Relaxed structures: P42/nmc HfO2(001) on F-43m LiAlGe(110)

6 cells of HfO2(001) on 3 of LiAlGe(110), with [100] along [1-1-2]; the film is strained by +2.2% and −3.6% in the plane and +0.6% along its normal. The learned potential PET-MAD placed the film on the substrate, for up to three pairs of terminations. DFT then relaxed up to 6 Å on each side of the interface, with the rest of the substrate held and the rest of the film rigid, and the same atoms of each slab alone.

The interface (33 Al, 33 Ge, 42 Hf, 33 Li and 84 O atoms), relaxed in r2SCAN+rVV10:
225
Lattice="4.2082 5.9513 0 -8.4164 5.9513 0 0 0 56" pbc="T T F"
Li -4.209 5.789 7.571
Li -0.001 5.789 7.571
Li -4.209 11.741 7.571
Ge -6.313 7.388 7.793
Ge -2.105 7.388 7.793
Ge 2.103 7.388 7.793
Al -0.001 2.587 8.352
Al -4.209 8.538 8.352
Al 0 8.538 8.352
Al -6.312 6.014 9.937
Al -2.104 6.014 9.937
Al 2.105 6.014 9.937
Li -2.104 3.006 10.037
Li 2.104 3.006 10.037
Ge -4.208 4.513 9.978
Ge 0.001 4.513 9.978
Li -2.104 8.957 10.037
Ge -4.208 10.464 9.978
Al 0 2.965 12.094
Li -4.208 5.945 12.104
Li 0.001 5.945 12.104
Ge -6.312 7.429 12.122
Ge -2.104 7.429 12.122
Ge 2.104 7.429 12.122
Al -4.208 8.917 12.094
Al 0 8.917 12.094
Li -4.208 11.896 12.104
Li -2.104 2.976 14.204
Li 2.104 2.976 14.204
Ge -4.208 4.463 14.204
Ge 0 4.463 14.204
Al -6.312 5.951 14.204
Al -2.104 5.951 14.204
Al 2.104 5.951 14.204
Li -2.104 8.927 14.204
Ge -4.208 10.415 14.204
Li 0 0 16.309
Ge -2.104 1.488 16.309
Al -4.208 2.976 16.309
Al 0 2.976 16.309
Li -4.208 5.951 16.309
Li 0 5.951 16.309
Ge -6.312 7.439 16.309
Ge -2.104 7.439 16.309
Al -4.208 8.927 16.309
Li -2.104 2.976 18.413
Li 2.104 2.976 18.413
Ge -4.208 4.463 18.413
Ge 0 4.463 18.413
Al -6.312 5.951 18.413
Al -2.104 5.951 18.413
Al 2.104 5.951 18.413
Li -2.104 8.927 18.413
Ge -4.208 10.415 18.413
Li 0 0 20.517
Ge -2.104 1.488 20.517
Al -4.208 2.976 20.517
Al 0 2.976 20.517
Li -4.208 5.951 20.517
Li 0 5.951 20.517
Ge -6.312 7.439 20.517
Ge -2.104 7.439 20.517
Al -4.208 8.927 20.517
Li -2.104 2.976 22.621
Li 2.104 2.976 22.621
Ge -4.208 4.463 22.621
Ge 0 4.463 22.621
Al -6.312 5.951 22.621
Al -2.104 5.951 22.621
Al 2.104 5.951 22.621
Li -2.104 8.927 22.621
Ge -4.208 10.415 22.621
Li 0.015 0.021 24.716
Al 0.002 2.973 24.723
Li -4.25 5.903 24.75
Li -0.014 5.959 24.703
Ge -2.138 7.407 24.683
Ge 2.096 7.434 24.724
Al -4.206 8.925 24.71
Al -0.027 8.899 24.749
Ge -6.3 7.437 24.764
Al -2.177 5.865 26.722
Li -2.117 8.929 26.724
Li -2.115 2.973 26.812
Li 2.113 3.042 26.835
Ge -0.032 4.483 26.773
Al 2.077 5.925 26.802
Ge -4.187 10.47 26.807
Ge -4.236 4.407 26.931
Al -6.253 5.987 26.944
Al -0.037 2.867 28.719
Ge -2.192 7.332 28.657
Al -0.128 8.576 28.82
Al -4.059 8.979 28.848
Ge 2.154 7.374 28.879
Ge -6.323 7.596 29.009
Li -4.233 11.732 29.036
Li 0.049 5.585 29.216
Li -4.099 5.832 29.291
O -0.164 3.758 30.237
O -3.915 10.081 30.327
O -0.649 8.734 30.598
O -2.763 5.288 30.79
O -5.366 5.768 31.108
O 0.338 6.208 31.074
Hf -1.681 6.88 31.358
Hf 2.102 7.09 31.575
Hf -5.29 7.791 31.572
Hf -4.088 4.209 31.724
Hf -3.083 11.088 31.802
Hf 0.341 4.303 31.984
O -0.282 0.566 32.309
O -3.415 7.723 32.255
O -2.715 2.764 32.446
O 2.108 3.388 32.448
O -5.851 4.228 32.974
O -1.104 5.32 32.98
O 1.496 5.802 33.298
O -6.228 6.815 33.265
O -1.092 7.786 33.288
O -0.41 2.973 33.405
O -3.997 10.028 33.408
O -3.487 4.952 33.548
Hf -2.724 8.575 34.166
Hf -2.126 3.665 34.313
Hf 0.587 1.57 34.356
Hf 2.739 4.506 34.38
Hf -5.094 5.533 34.532
Hf -0.133 6.494 34.474
O -3.973 7.193 35.225
O 1.653 3.052 35.301
O 3.714 6.104 35.28
O 0.998 8.106 35.282
O -1.175 5.052 35.501
O -1.927 9.993 35.48
O -0.773 2.568 35.933
O 1.299 5.552 35.919
O -6.444 6.559 35.919
O -1.475 7.523 35.888
O -3.715 4.65 35.999
O -4.458 9.641 35.986
Hf 0.233 4.085 36.93
Hf -2.572 6.069 36.93
Hf 2.337 7.061 36.93
Hf -5.378 8.053 36.93
Hf -0.468 9.044 36.93
Hf -3.274 11.028 36.93
O 1.637 3.095 38.012
O -1.169 5.079 38.012
O 3.741 6.071 38.012
O -3.974 7.062 38.012
O 0.935 8.054 38.012
O -1.87 10.038 38.012
O -0.817 2.6 38.483
O -3.623 4.583 38.483
O 1.287 5.575 38.483
O -6.428 6.567 38.483
O -1.519 7.559 38.483
O -4.324 9.543 38.483
Hf 0.583 1.605 39.565
Hf -2.222 3.589 39.565
Hf 2.687 4.581 39.565
Hf -5.028 5.573 39.565
Hf -0.118 6.565 39.565
Hf -2.924 8.548 39.565
O 1.638 3.092 40.573
O -1.168 5.076 40.573
O 3.742 6.068 40.573
O -3.973 7.059 40.573
O 0.937 8.051 40.573
O -1.869 10.035 40.573
O -0.818 2.597 41.106
O -3.623 4.581 41.106
O 1.286 5.573 41.106
O -6.429 6.565 41.106
O -1.519 7.557 41.106
O -4.325 9.54 41.106
Hf 0.233 4.085 42.115
Hf -2.572 6.069 42.115
Hf 2.337 7.061 42.115
Hf -5.378 8.053 42.115
Hf -0.468 9.044 42.115
Hf -3.274 11.028 42.115
O -0.215 0.475 43.111
O -3.021 2.459 43.111
O 1.889 3.451 43.111
O -5.826 4.442 43.111
O -0.916 5.434 43.111
O -3.722 7.418 43.111
O -0.578 2.94 43.827
O -3.384 4.924 43.827
O 1.526 5.916 43.827
O -6.189 6.908 43.827
O -1.28 7.9 43.827
O -4.085 9.883 43.827
Hf 0.588 1.613 44.82
Hf -2.218 3.597 44.82
Hf 2.692 4.589 44.82
Hf -5.023 5.581 44.82
Hf -0.114 6.573 44.82
Hf -2.919 8.556 44.82
O 1.661 3.12 45.745
O -1.144 5.104 45.745
O 3.765 6.096 45.745
O -3.95 7.088 45.745
O 0.96 8.08 45.745
O -1.846 10.063 45.745
O -0.805 2.615 46.487
O -3.611 4.598 46.487
O 1.299 5.59 46.487
O -6.416 6.582 46.487
O -1.507 7.574 46.487
O -4.312 9.558 46.487
Hf 0.237 4.108 47.382
Hf -2.568 6.091 47.382
Hf 2.341 7.083 47.382
Hf -5.374 8.075 47.382
Hf -0.464 9.067 47.382
Hf -3.27 11.051 47.382
O 1.641 3.113 48.387
O -1.165 5.097 48.387
O 3.745 6.089 48.387
O -3.97 7.081 48.387
O 0.94 8.073 48.387
O -1.866 10.056 48.387

The strained slab of P42/nmc HfO2(001) alone (42 Hf and 84 O atoms), relaxed in r2SCAN+rVV10:
126
Lattice="4.2082 5.9513 0 -8.4164 5.9513 0 0 0 32" pbc="T T F"
O -0.842 2.549 7.246
O -2.829 5.283 7.161
O 1.267 5.521 7.246
O -6.01 7.527 7.161
O -0.724 8.258 7.162
O -3.904 10.501 7.161
Hf -3.953 3.889 8.023
Hf -6.946 6.001 8.023
Hf -1.85 6.865 8.023
Hf -4.843 8.978 8.023
Hf 0.199 4.01 8.139
Hf 2.302 6.986 8.139
O -5.631 4.688 8.781
O -3.529 7.664 8.782
O -0.17 0.587 9.081
O -2.907 2.519 9.086
O 1.934 3.56 9.084
O -0.801 5.496 9.084
O -3.391 4.845 9.874
O -6.233 6.85 9.874
O -1.289 7.819 9.874
O -4.128 9.828 9.873
O -0.464 3.072 9.96
O 1.641 6.047 9.96
Hf -5.05 5.511 10.816
Hf -2.946 8.488 10.817
Hf 0.559 1.565 10.88
Hf -2.225 3.533 10.882
Hf 2.663 4.54 10.881
Hf -0.12 6.509 10.881
O -3.985 7.017 11.746
O -1.881 9.992 11.745
O 1.649 3.051 11.852
O -1.185 5.056 11.853
O 3.753 6.028 11.852
O 0.919 8.031 11.854
O -0.84 2.537 12.421
O -3.659 4.541 12.42
O 1.264 5.512 12.421
O -6.427 6.498 12.42
O -1.556 7.517 12.42
O -4.323 9.474 12.42
Hf 0.215 4.031 13.404
Hf -2.591 6.015 13.404
Hf 2.319 7.007 13.404
Hf -5.396 7.999 13.404
Hf -0.487 8.99 13.404
Hf -3.292 10.974 13.404
O 1.618 3.041 14.486
O -1.187 5.025 14.486
O 3.722 6.017 14.486
O -3.993 7.008 14.486
O 0.917 8 14.486
O -1.888 9.984 14.486
O -0.836 2.546 14.957
O -3.641 4.529 14.957
O 1.268 5.521 14.957
O -6.447 6.513 14.957
O -1.537 7.505 14.957
O -4.343 9.489 14.957
Hf 0.565 1.551 16.039
Hf -2.241 3.535 16.039
Hf 2.669 4.527 16.039
Hf -5.046 5.519 16.039
Hf -0.137 6.511 16.039
Hf -2.942 8.494 16.039
O 1.619 3.038 17.047
O -1.186 5.022 17.047
O 3.724 6.014 17.047
O -3.991 7.006 17.047
O 0.918 7.998 17.047
O -1.887 9.981 17.047
O -0.836 2.543 17.58
O -3.642 4.527 17.58
O 1.268 5.519 17.58
O -6.447 6.511 17.58
O -1.537 7.503 17.58
O -4.343 9.486 17.58
Hf 0.215 4.031 18.589
Hf -2.591 6.015 18.589
Hf 2.319 7.007 18.589
Hf -5.396 7.999 18.589
Hf -0.487 8.99 18.589
Hf -3.292 10.974 18.589
O -0.233 0.421 19.585
O -3.039 2.405 19.585
O 1.871 3.397 19.585
O -5.844 4.389 19.585
O -0.935 5.38 19.585
O -3.74 7.364 19.585
O -0.597 2.886 20.301
O -3.402 4.87 20.301
O 1.507 5.862 20.301
O -6.207 6.854 20.301
O -1.298 7.846 20.301
O -4.103 9.83 20.301
Hf 0.569 1.559 21.294
Hf -2.236 3.543 21.294
Hf 2.673 4.535 21.294
Hf -5.042 5.527 21.294
Hf -0.132 6.519 21.294
Hf -2.938 8.502 21.294
O 1.643 3.066 22.219
O -1.163 5.05 22.219
O 3.747 6.042 22.219
O -3.968 7.034 22.219
O 0.941 8.026 22.219
O -1.864 10.01 22.219
O -0.824 2.561 22.961
O -3.629 4.545 22.961
O 1.28 5.537 22.961
O -6.435 6.528 22.961
O -1.525 7.52 22.961
O -4.33 9.504 22.961
Hf 0.219 4.054 23.856
Hf -2.587 6.038 23.856
Hf 2.323 7.03 23.856
Hf -5.392 8.021 23.856
Hf -0.483 9.013 23.856
Hf -3.288 10.997 23.856
O 1.623 3.059 24.861
O -1.183 5.043 24.861
O 3.727 6.035 24.861
O -3.988 7.027 24.861
O 0.921 8.019 24.861
O -1.884 10.002 24.861
